Relaxed structures: P6/mmm ZrB2(10-11) on I41md NbAs(001)

5 cells of ZrB2(10-11) on 6 of NbAs(001), with [2-1-1-3] along [1-10]; the film is strained by +3.4% and −2.4% in the plane and +0.1% along its normal. The learned potential PET-MAD placed the film on the substrate, for up to three pairs of terminations. DFT then relaxed up to 6 Å on each side of the interface, with the rest of the substrate held and the rest of the film rigid, and the same atoms of each slab alone.

The strained slab of P6/mmm ZrB2(10-11) alone (60 B and 30 Zr atoms), relaxed in r2SCAN+rVV10:
90
Lattice="3.4535 3.4535 0 -10.3606 10.3606 0 0 0 25.6" pbc="T T F"
B 1.211 1.327 7.152
B -1.552 2.708 7.152
B -0.861 7.543 7.151
B -3.624 8.925 7.152
B -6.387 10.306 7.151
Zr 0.69 3.738 7.383
Zr -2.073 5.12 7.383
Zr -4.835 6.501 7.383
Zr -7.598 7.883 7.383
Zr -6.907 12.718 7.383
B -0.451 1.451 7.652
B 0.238 6.286 7.652
B -2.523 7.667 7.652
B -5.287 9.049 7.652
B -8.049 10.43 7.652
B 2.456 3.814 9.165
B -0.306 5.195 9.165
B -3.069 6.577 9.165
B -5.832 7.958 9.165
B -8.595 9.34 9.165
Zr 1.291 1.484 9.579
Zr -1.472 2.866 9.579
Zr -4.234 4.247 9.579
Zr -3.544 9.082 9.579
Zr -6.306 10.464 9.579
B 0.818 3.991 9.874
B -1.945 5.373 9.873
B -4.708 6.754 9.874
B -7.471 8.136 9.873
B -6.78 12.971 9.874
B 0.308 2.97 11.365
B -2.455 4.352 11.365
B -5.218 5.733 11.365
B -4.527 10.568 11.365
B -7.29 11.95 11.365
Zr 2.593 4.085 11.713
Zr -0.169 5.466 11.713
Zr -2.932 6.847 11.713
Zr -5.695 8.229 11.713
Zr -8.458 9.61 11.713
B 1.435 1.771 12.073
B -1.328 3.152 12.073
B -4.091 4.533 12.073
B -3.4 9.368 12.073
B -6.163 10.75 12.073
B -1.847 2.114 13.53
B -1.156 6.949 13.53
B -3.919 8.33 13.53
B -6.682 9.711 13.53
B -9.445 11.093 13.53
Zr 0.456 3.264 13.88
Zr -2.307 4.646 13.88
Zr -5.07 6.027 13.88
Zr -4.379 10.862 13.88
Zr -7.142 12.244 13.88
B -0.711 0.932 14.236
B -0.02 5.767 14.236
B -2.783 7.149 14.236
B -5.545 8.53 14.236
B -8.308 9.912 14.236
B 2.237 3.373 15.708
B -0.526 4.755 15.708
B -3.289 6.136 15.708
B -6.052 7.517 15.708
B -8.814 8.899 15.708
Zr -1.689 2.43 16.019
Zr -0.998 7.265 16.019
Zr -3.761 8.646 16.019
Zr -6.524 10.027 16.019
Zr -9.287 11.409 16.019
B 0.603 3.56 16.41
B -2.159 4.942 16.41
B -4.922 6.323 16.41
B -7.685 7.705 16.41
B -6.994 12.54 16.41
B 0.075 2.502 17.962
B -2.687 3.883 17.962
B -1.997 8.718 17.962
B -4.759 10.1 17.962
B -7.522 11.481 17.962
Zr 2.372 3.641 18.189
Zr -0.391 5.022 18.189
Zr -3.154 6.403 18.189
Zr -5.917 7.785 18.189
Zr -8.68 9.166 18.189
B 1.178 1.258 18.431
B -1.585 2.639 18.431
B -0.894 7.474 18.431
B -3.657 8.855 18.431
B -6.42 10.237 18.431
